Relaxed crystal structures

Mn2FeZnC (P4/mmm), relaxed in r2SCAN:
{"group": "P4/mmm", "cell": {"a": 3.987, "c": 3.759}, "sites": [["Mn", "2e", 0, 0.5, 0.5], ["Fe", "1c", 0.5, 0.5, 0], ["Zn", "1a", 0, 0, 0], ["C", "1d", 0.5, 0.5, 0.5]]}

Mn6ZnSiC2 (Fm-3m), relaxed in r2SCAN:
{"group": "Fm-3m", "cell": {"a": 7.889}, "sites": [["Mn", "24d", 0, 0.25, 0.25], ["Zn", "4a", 0, 0, 0], ["Si", "4b", 0.5, 0.5, 0.5], ["C", "8c", 0.25, 0.25, 0.25]]}

LiMn2FeC (P4/mmm), relaxed in r2SCAN:
{"group": "P4/mmm", "cell": {"a": 4.119, "c": 3.747}, "sites": [["Mn", "2e", 0, 0.5, 0.5], ["Fe", "1c", 0.5, 0.5, 0], ["Li", "1a", 0, 0, 0], ["C", "1d", 0.5, 0.5, 0.5]]}

Mn3SiC (Cmcm), relaxed in r2SCAN:
{"group": "Cmcm", "cell": {"a": 2.898, "b": 9.943, "c": 7.57}, "sites": [["Mn", "4c", 0, 0.4507, 0.25], ["Mn", "8f", 0, 0.1344, 0.0403], ["Si", "4c", 0, 0.7527, 0.25], ["C", "4b", 0, 0.5, 0]]}

Mn6SiBC2 (Amm2), relaxed in r2SCAN:
{"group": "Amm2", "cell": {"a": 7.287, "b": 2.952, "c": 9.511}, "sites": [["Mn", "2a", 0, 0, 0.42], ["Mn", "2b", 0.5, 0, 0.557], ["Mn", "4c", 0.1837, 0, 0.1459], ["Mn", "4c", 0.282, 0, 0.8737], ["B", "2a", 0, 0, 0.7675], ["Si", "2b", 0.5, 0, 0.2597], ["C", "4c", 0.2364, 0, 0.5083]]}

Mn5SiC2 (Cmcm), relaxed in r2SCAN:
{"group": "Cmcm", "cell": {"a": 2.856, "b": 10.018, "c": 12.073}, "sites": [["Mn", "4c", 0, 0.2634, 0.25], ["Mn", "8f", 0, 0.9444, 0.1081], ["Mn", "8f", 0, 0.6746, 0.0706], ["Si", "4c", 0, 0.5574, 0.25], ["C", "8f", 0, 0.3086, 0.0905]]}

Mn6SiBC2 (Pmma), relaxed in r2SCAN:
{"group": "Pmma", "cell": {"a": 7.27, "b": 2.962, "c": 9.537}, "sites": [["Mn", "2f", 0.25, 0.5, 0.9228], ["Mn", "2e", 0.25, 0, 0.4383], ["Mn", "4j", 0.063, 0.5, 0.6401], ["Mn", "4i", 0.0356, 0, 0.1338], ["B", "2e", 0.25, 0, 0.7628], ["Si", "2f", 0.25, 0.5, 0.2444], ["C", "2c", 0, 0, 0.5], ["C", "2b", 0, 0.5, 0]]}

Mn6SiBC2 (C2/m), relaxed in r2SCAN:
{"group": "C2/m", "cell": {"a": 9.536, "b": 2.937, "c": 14.609, "beta": 90.15}, "sites": [["Mn", "4i", 0.4143, 0, 0.118], ["Mn", "4i", 0.1391, 0, 0.0303], ["Mn", "4i", 0.1389, 0, 0.212], ["Mn", "4i", 0.5492, 0, 0.3686], ["Mn", "4i", 0.8668, 0, 0.2613], ["Mn", "4i", 0.8647, 0, 0.4806], ["B", "4i", 0.7608, 0, 0.1196], ["Si", "4i", 0.252, 0, 0.369], ["C", "2b", 0, 0.5, 0], ["C", "4i", 0.5018, 0, 0.2364], ["C", "2d", 0, 0.5, 0.5]]}
